Relaxed structures: amorphous Si94Y6 oxynitride with 48% N

A learned potential made each cell by melting and quenching, and DFT then relaxed it at 0 K.

A cell of the glass, with its volume free (N30O32Si37Y2), relaxed in r2SCAN+rVV10:
101
Lattice="10.6323 0 0 0 10.6323 0 0 0 10.6323" pbc="T T T"
Y 9.06 4.706 0.073
N 9.531 0.618 0.157
Si 9.308 9.56 0.442
Si 0.22 1.663 0.523
N 5.094 10.489 0.458
Si 2.656 2.309 0.623
Si 1.706 6.138 0.555
N 7.664 9.107 0.676
O 0.262 5.542 0.774
N 1.694 0.889 1.178
N 4.961 4.948 1.17
O 10.02 2.854 1.437
O 7.619 4.158 1.49
O 10.393 8.946 1.478
Si 6.284 9.84 1.452
O 2.543 6.855 1.74
O 2.917 9.268 1.708
N 2.792 3.224 2.066
Si 6.4 4.962 2.112
O 7.004 0.432 2.35
O 5.596 8.671 2.397
Si 3.973 4.419 2.529
Si 2.222 10.45 2.498
O 6.96 6.452 2.607
Si 10.588 8.529 3.024
Si 9.962 2.985 3.085
Si 2.309 6.872 3.344
N 5.46 4.257 3.423
N 0.564 6.941 3.425
N 3.149 0.834 3.488
Si 2.123 2.305 3.451
Si 6.171 7.601 3.479
N 1.043 9.741 3.541
N 3.023 5.374 3.633
N 0.521 2.107 3.717
Si 7.168 1.192 3.752
O 8.216 2.556 3.762
O 9.167 8.678 3.755
N 9.612 4.486 3.883
O 5.738 1.651 4.321
O 2.817 8.028 4.447
Si 10.592 5.754 4.511
O 5.332 6.69 4.534
O 6.818 8.598 4.579
O 8.078 0.273 4.72
Si 4.125 1.561 4.683
N 3.037 2.912 4.77
Si 8.4 3.851 4.936
Si 5.569 5.109 4.893
Si 8.209 9.307 4.872
Si 1.716 9.143 4.968
Si 2.833 4.561 5.105
O 7.103 4.705 5.342
O 9.485 6.437 5.532
N 1.28 5.264 5.591
O 0.515 8.426 5.738
N 4.344 4.716 6.021
O 2.048 10.303 6.08
O 4.225 0.899 6.153
O 8.987 3.191 6.299
Si 9.898 7.716 6.462
N 8.684 8.928 6.492
O 6.606 0.094 6.907
O 4.651 9.049 7.124
Si 5.023 0.019 7.193
Si 1.073 5.66 7.279
Si 1.358 0.058 7.469
O 6.042 6.634 7.481
O 1.08 1.608 7.605
Si 3.912 4.642 7.631
Si 7.753 9.816 7.649
N 2.733 5.981 7.71
Si 9.24 3.733 7.829
N 0.065 7.014 7.792
O 2.893 3.385 7.964
N 0.289 4.274 7.999
O 8.025 4.844 8.014
Si 5.471 8.026 8.089
O 8.681 0.283 8.356
Si 1.375 2.999 8.482
Si 6.695 5.601 8.623
O 4.561 0.554 8.671
N 6.857 8.805 8.699
N 1.209 9.638 8.683
N 5.188 4.668 8.844
Si 0.404 8.149 9.061
N 9.133 2.828 9.228
Si 3 6.61 9.229
O 4.305 7.671 9.262
Si 8.465 1.356 9.57
N 9.489 8.455 9.739
O 6.846 1.54 9.842
Si 7.78 7.99 9.948
N 7.364 6.364 9.979
N 1.701 7.448 9.988
Si 5.272 1.177 10.086
N 1.322 2.583 10.135
N 2.912 5.244 10.277
Y 3.122 9.534 10.343
Si 4.394 4.303 10.358
N 4.204 2.524 10.477

A cell of the glass, with its volume free (N29O31Si35Y3), relaxed in r2SCAN+rVV10:
98
Lattice="10.4781 0 0 0 10.4781 0 0 0 10.4781" pbc="T T T"
O 6.133 5.885 0.086
Si 2.68 6.623 0.069
N 8.415 0.417 0.214
O 8.892 6.24 0.227
N 6.235 8.898 0.219
Si 4.459 1.728 0.329
Si 6.371 4.295 0.26
Si 9.062 7.793 0.546
O 5.881 0.94 0.591
N 4.105 7.38 0.696
O 10.455 4.337 0.976
N 0.061 8.404 1.193
N 3.459 1.311 1.633
N 2.131 6.273 1.644
O 6.591 3.855 1.799
O 8.048 7.974 1.822
Si 8.608 0.84 1.862
Y 4.768 9.667 1.918
Si 1.014 5.027 2.023
N 10.204 0.447 2.344
Si 3.68 6.75 2.303
N 8.881 2.443 2.562
N 2.126 3.858 2.579
Si 0.245 9.34 2.567
Si 2.626 2.201 2.758
O 4.373 5.385 2.949
N 7.498 10.378 2.93
Si 7.533 3.397 3.045
O 10.455 5.731 3.067
O 1.763 9.384 3.05
Si 8.117 8.767 3.234
N 3.941 8.024 3.341
Si 10.211 1.685 3.518
Si 3.417 4.283 3.638
O 9.683 8.788 3.7
O 1.401 1.731 3.8
O 6.579 2.321 3.835
O 3.772 2.685 3.911
O 5.127 0.039 4.068
N 7.933 4.754 4.055
Si 6.677 0.746 4.23
Si 2.597 8.546 4.174
Si 9.566 5.296 4.324
O 7.353 7.978 4.414
O 1.66 7.376 4.817
O 10.319 3.981 4.911
O 9.639 1.561 5.031
O 3.076 4.663 5.197
N 2.871 9.686 5.43
N 9.57 6.614 5.465
O 5.651 4.26 5.63
Si 4.51 10.239 5.61
Si 7.256 4.63 5.667
N 7.003 0.576 5.838
Si 8.047 7.381 5.792
Si 9.628 2.912 6.026
Si 0.598 7.191 6.031
Y 2.497 2.367 6.097
O 4.367 1.21 6.332
Si 4.291 4.898 6.324
O 7.157 6.135 6.314
N 8.072 3.425 6.523
O 4.304 6.483 6.505
N 5.378 9.049 6.5
N 8.13 8.64 6.93
N 0.49 8.709 6.9
Si 2.071 9.43 6.94
Si 6.856 9.839 7.002
N 0.465 2.738 7.055
O 1.302 6.137 7.062
Y 6.193 2.193 7.244
Si 4.55 7.842 7.353
N 4.007 3.743 7.501
O 2.095 0.45 7.611
O 3.097 8.47 7.765
Si 9.503 9.087 7.81
O 9.484 0.227 8.074
N 6.677 0.247 8.449
Si 0.51 3.18 8.643
Si 1.267 5.95 8.668
O 5.319 7.366 8.67
N 10.465 4.812 8.952
Si 3.483 3.82 9.105
Si 2.218 0.945 9.202
N 2.111 2.677 9.215
N 2.756 5.34 9.404
N 9.494 8.479 9.429
Si 9.756 0.705 9.618
O 3.786 0.753 9.612
O 9.979 2.306 9.604
N 1.498 7.414 9.595
N 0.935 10.476 9.923
O 7.885 4.003 10.072
Si 0.606 8.769 10.104
Si 6.813 10.372 10.076
N 4.873 3.342 10.18
Si 9.366 4.765 10.286
Si 5.581 7.418 10.262

A cell of the glass, with its volume free (N28O31Si35Y2), relaxed in r2SCAN+rVV10:
96
Lattice="10.6164 0 0 0 10.6164 0 0 0 10.6164" pbc="T T T"
N 10.411 4.41 0.181
Si 9.933 7.613 0.208
Y 8.724 0.422 0.338
Si 7.253 3.247 0.285
N 3.854 0.834 0.41
Si 4.209 2.553 0.38
O 6.325 10.478 0.51
O 5.798 2.674 0.578
N 4.815 6.604 0.551
N 2.208 5.847 0.677
O 10.247 1.762 0.946
Si 2.693 10.23 1.114
O 3.682 3.787 1.333
Si 0.684 5.386 1.346
Si 9.996 3.246 1.427
Si 3.744 5.448 1.352
O 3.59 8.908 1.645
N 8.224 3.281 1.738
N 10.379 6.812 1.723
Si 4.657 7.711 1.925
Si 6.395 10.153 2.192
N 1.738 0.193 2.283
N 7.972 0.016 2.419
O 5.989 8.566 2.366
N 0.546 4.069 2.484
N 4.233 6.244 2.859
O 10.194 9.171 2.929
O 5.733 3.096 3.071
O 5.433 0.422 3.211
Si 7.341 3.398 3.206
Si 9.961 7.597 3.193
Si 0.683 10.293 3.368
O 7.378 4.926 3.693
O 8.413 7.324 3.675
Si 8.465 0.625 3.875
O 10.162 1.015 3.904
Si 1.306 3.789 3.991
Si 5.732 1.797 4.073
O 2.652 7.705 4.104
O 2.293 5.014 4.24
N 7.537 2.022 4.344
Si 3.333 6.251 4.314
O 0.223 7.194 4.515
N 2.061 2.272 4.588
Si 7.87 6.14 4.607
O 10.553 3.444 4.906
N 1.088 9.791 4.958
O 8.352 10.073 5.02
Si 0.45 1.921 5.113
Si 1.432 8.146 5.065
N 4.913 2.134 5.489
O 9.053 5.454 5.561
Si 3.276 1.927 5.821
O 3.758 6.261 5.916
N 6.833 6.37 6.021
O 6.129 10.584 6.291
Si 7.707 10.06 6.488
N 3.211 0.263 6.561
N 0.528 1.176 6.563
Si 1.612 10.096 6.615
N 2.007 8.265 6.664
Si 8.072 5.438 6.825
N 4.814 8.444 6.984
O 3.002 2.981 7.055
Si 3.393 7.405 7.071
O 7.575 8.619 7.148
Si 4.689 10.145 7.055
Si 6.32 7.571 7.15
Y 6.414 2.005 7.291
O 7.571 3.915 7.323
N 8.423 0.592 7.488
Si 10.068 0.476 7.567
N 0.525 9.913 8.083
O 8.621 6.114 8.174
O 9.837 3.591 8.324
O 5.19 0.366 8.524
Si 2.627 3.331 8.563
N 1.714 4.799 8.744
N 3.375 6.9 8.74
Si 8.311 3.603 8.836
N 6.207 6.931 8.755
O 1.392 2.449 9.247
O 3.986 3.103 9.44
Si 0.451 3.819 9.362
Si 7.609 6.264 9.49
N 7.812 2.203 9.616
Si 1.98 6.282 9.575
N 0.63 7.343 9.649
Si 4.776 7.325 9.632
Si 0.719 9.11 9.601
N 7.475 4.647 9.94
O 4.741 8.939 9.868
Si 4.996 10.496 10.136
O 2.072 9.676 10.293
O 8.379 7.143 10.573
N 9.947 9.282 10.555

A cell of the glass, with its volume free (N30O32Si37Y2), relaxed in r2SCAN+rVV10:
101
Lattice="10.8346 0 0 0 10.8346 0 0 0 10.8346" pbc="T T T"
N 10.207 4.224 0.272
O 10.047 9.827 0.448
Si 9.757 2.569 0.633
N 7.872 6.024 0.571
Si 3.019 6.472 0.665
O 4.343 0.76 0.817
N 2.366 2.625 0.759
O 4.135 7.792 0.779
Si 9.597 5.726 0.872
O 8.238 2.338 0.995
N 3.816 5.094 1.188
Si 3.188 1.504 1.721
O 10.685 1.753 1.677
Y 6.016 5.316 1.662
O 1.764 6.814 1.683
Si 2.905 3.868 1.879
Si 9.378 9.965 1.957
O 5.964 9.244 2.05
O 8.783 8.429 2.159
N 8.062 0.119 2.257
O 6.556 3.355 2.32
Si 4.629 8.372 2.271
Si 7.502 1.82 2.418
N 10.064 5.939 2.534
N 2.174 0.519 2.644
O 1.529 4.403 2.573
N 3.767 2.681 2.828
Si 0.998 5.913 2.877
Si 0.546 1.028 2.984
N 6.014 1.083 2.998
O 4.987 7.005 3.046
O 3.569 9.191 3.118
Si 6.67 10.361 3.077
Si 9.418 7.386 3.244
N 10.48 10.422 3.242
O 0.068 7.982 3.562
Si 4.832 1.899 3.928
N 8.187 2.666 3.927
N 6.608 5.344 3.867
Si 3.006 10.507 3.914
Si 6.781 3.721 3.968
O 0.47 1.986 4.289
O 1.479 6.123 4.43
Si 0.295 9.355 4.418
Si 5.395 6.258 4.515
O 8.418 7.559 4.516
N 6.657 9.828 4.739
N 4.227 0.507 4.812
O 5.589 3.013 4.838
N 1.764 10.057 4.922
O 3.982 5.626 5.057
Si 8.959 2.928 5.365
O 10.42 4.046 5.489
Si 7.307 8.376 5.474
Si 2.563 6.26 5.633
N 5.901 7.371 5.665
Si 0.522 2.552 5.828
Si 5.485 10.609 5.862
N 3.01 7.893 6.015
N 0.163 8.69 6.034
O 8.15 4.203 6.09
Si 1.825 9.095 6.33
N 9.791 1.88 6.501
N 1.96 2.78 6.523
O 6.165 1.004 6.723
Si 4.625 7.949 6.694
Si 9.518 4.845 6.782
O 9.778 6.404 6.942
N 8.247 8.676 6.886
Si 9.846 8.044 7.068
N 5.099 9.515 7.107
N 2.099 5.653 7.179
Si 2.306 3.952 7.618
O 1.998 9.882 7.73
Si 6.867 1.084 8.178
Si 9.107 2.091 8.168
N 9.693 3.978 8.19
N 4.54 7.091 8.174
O 7.509 2.574 8.334
N 8.371 0.329 8.414
O 3.764 4.377 8.363
Si 8.459 9.475 8.443
Si 3.336 5.971 8.457
N 10.057 8.83 8.625
N 1.453 3.583 9.146
O 3.717 2.008 9.349
Y 5.291 8.745 9.341
Si 2.032 10.196 9.294
O 5.9 0.524 9.418
Si 10.67 3.808 9.494
O 1.505 0.827 9.724
N 7.531 8.567 9.673
O 3.638 10.206 9.694
O 9.995 2.17 9.795
O 2.643 6.387 9.919
Si 4.446 0.779 10.045
Si 2.215 2.324 9.956
Si 10.641 8.672 10.233
O 1.404 8.998 10.182
Si 8.29 7.365 10.511
N 10 7.134 10.675

A cell of the glass, with its volume free (N28O31Si35Y2), relaxed in r2SCAN+rVV10:
96
Lattice="10.7818 0 0 0 10.7818 0 0 0 10.7818" pbc="T T T"
O 6.697 9.758 0.061
N 3.96 10.525 0.18
N 6.901 4.123 0.332
Si 8.648 4.613 0.296
Si 10.163 7.445 0.432
O 8.573 0.682 0.453
N 1.153 7.318 0.525
Y 2.693 1.624 0.6
O 4.35 2.959 0.599
Si 5.869 2.802 1.019
Si 5.417 10.265 0.993
Si 2.333 6.281 1.184
N 6.106 1.093 1.539
O 1.525 4.875 1.507
Si 6.796 5.112 1.826
Si 7.776 0.819 1.918
O 9.707 7.817 1.93
N 8.504 5.083 1.977
O 5.21 9.013 2.058
O 5.991 6.437 2.27
O 1.636 2.298 2.482
N 3.332 6.829 2.524
O 6.118 3.725 2.614
O 8.174 10.229 2.729
Si 1.247 3.887 2.755
Si 4.878 7.586 2.802
N 8.296 2.037 2.928
O 0.966 6.929 3.345
N 10.515 3.828 3.42
Y 10.452 1.547 3.452
Si 9.269 4.955 3.529
Si 10.304 7.721 3.497
Si 7.26 3.051 3.742
N 2.369 4.558 3.873
Si 2.34 6.307 3.878
O 9.487 6.438 4.158
N 10.442 9.213 4.22
Si 7.726 9.818 4.241
O 7.429 8.23 4.28
O 8.049 4.273 4.429
O 6.279 10.628 4.424
N 4.903 7.899 4.535
O 6.2 2.471 4.792
Si 2.762 3.753 5.234
Si 5.857 1.045 5.413
Si 6.4 7.739 5.446
N 10.742 0.944 5.544
N 2.615 6.694 5.508
O 4.217 1.08 5.627
Si 10.212 10.077 5.635
N 8.495 10.184 5.731
Si 3.675 8.062 5.762
O 6.791 6.201 5.865
O 1.689 2.906 5.983
N 4.123 4.301 5.959
N 2.844 9.458 6.256
Si 3.533 5.848 6.706
Si 3.473 0.2 6.777
Si 0.782 1.739 6.778
N 6.559 0.873 6.949
N 6.45 8.764 6.895
N 4.436 7.211 7.076
Si 7.46 10.174 7.074
N 10.776 9.504 7.244
Si 7.049 5.441 7.282
N 1.984 0.717 7.422
O 6.179 4.114 7.492
Si 1.621 9.795 7.541
Si 4.594 3.849 7.586
O 8.575 5.142 7.807
O 9.077 7.652 7.945
O 10.749 2.51 7.988
Si 5.656 7.789 8.141
N 3.435 4.946 8.169
N 4.432 10.685 8.185
Si 5.568 1.151 8.305
O 4.532 2.416 8.274
Si 9.668 9.054 8.483
N 6.737 6.556 8.595
N 8.332 10.165 8.614
O 1.551 6.724 8.746
Si 8.466 6.454 8.831
N 2.228 9.256 9.078
Si 2.331 5.402 9.341
O 4.875 8.42 9.421
Si 3.853 9.712 9.479
O 6.583 1.23 9.559
Si 0.191 2.989 9.556
O 1.247 4.237 9.559
Si 1.269 8.021 9.747
N 10.427 8.633 9.939
Si 7.643 0.049 10.041
O 0.868 1.799 10.382
O 9.612 3.513 10.358
N 9.117 6.209 10.402
O 3.203 5.845 10.655

A cell of the glass, with its volume free (N29O31Si35Y3), relaxed in r2SCAN+rVV10:
98
Lattice="10.6319 0 0 0 10.6319 0 0 0 10.6319" pbc="T T T"
Si 8.249 0.08 0.071
N 5.892 9.111 0.207
N 9.113 9.265 0.414
N 4.831 4.298 0.473
N 3.231 10.333 0.578
O 1.493 1.836 0.852
Si 6.534 4.261 0.864
N 7.365 5.69 1.049
Si 9.033 5.509 1.283
N 9.793 7.014 1.299
N 7.342 0.425 1.526
Y 1.527 6.689 1.647
Si 6.357 9.601 1.743
Si 3.941 4.062 1.947
O 7.222 3.28 1.967
Si 9.214 8.44 2.194
O 7.488 8.452 2.157
Si 3.268 9.831 2.214
Si 1.973 1.864 2.449
N 3.601 2.403 2.359
O 2.716 5.005 2.385
O 10.396 9.596 2.507
O 9.435 4.65 2.599
N 2.615 8.345 2.609
N 5.015 9.623 2.782
N 2.103 0.253 3.026
Si 7.57 1.098 3.163
Si 8.216 3.772 3.185
O 5.049 4.098 3.228
N 0.948 2.753 3.404
O 6.083 1.601 3.645
N 8.728 2.262 3.7
Si 4.749 2.504 3.652
Si 0.694 10.159 3.746
O 0.804 6.367 3.857
N 9.125 7.995 4.005
O 7.889 10.428 4.069
O 7.494 4.753 4.249
Si 2.686 8.439 4.328
Si 10.333 2.23 4.427
Si 5.036 8.872 4.353
O 10.506 0.607 4.635
Y 1.709 4.464 4.551
N 4.053 7.364 4.579
Si 10.606 7.508 4.692
N 1.09 8.819 4.813
Si 8.049 9.026 4.847
O 6.479 8.557 4.985
N 3.74 9.767 5.03
N 4.005 2.264 5.202
Si 3.564 0.658 5.745
N 10.468 3.393 5.701
Si 7.075 4.771 5.778
Si 4.349 6.355 5.871
N 3.631 4.862 5.966
O 6.136 6.108 6.142
O 2.026 0.888 6.241
O 6.116 3.549 6.16
O 10.367 6.89 6.179
Si 4.486 3.469 6.415
O 8.572 9.263 6.377
O 8.328 4.9 6.75
Si 9.674 3.985 7.039
O 4.425 0.598 7.134
O 4.453 7.281 7.239
Si 1.506 0.42 7.686
O 10.555 0.724 7.703
Si 0.153 6.849 7.721
Si 5.93 6.832 7.756
Si 8.383 8.904 7.944
O 1.738 9.464 7.852
O 1.774 7.001 7.989
N 10.569 5.137 8.077
N 9.063 2.818 8.196
N 4.482 3.093 8.197
N 7.129 7.816 8.264
Si 9.261 1.154 8.52
Si 4.107 1.427 8.492
N 9.879 8.122 8.609
O 5.658 5.567 8.764
Si 2.288 8.3 8.819
N 2.441 1.18 8.929
N 8.248 10.445 8.858
O 3.793 8.655 9.256
Si 5.315 4.067 9.378
O 5.022 0.626 9.554
Si 0.236 4.841 9.701
Si 8.487 3.233 9.76
N 6.859 3.498 9.945
Si 10.501 8.944 10.06
O 0.555 10.461 10.111
O 1.344 8.142 10.235
Si 4.53 9.812 10.187
O 8.979 1.614 10.27
Si 1.948 0.64 10.5
N 9.494 4.392 10.545
O 1.489 5.321 10.462
Y 7.457 7.553 10.533
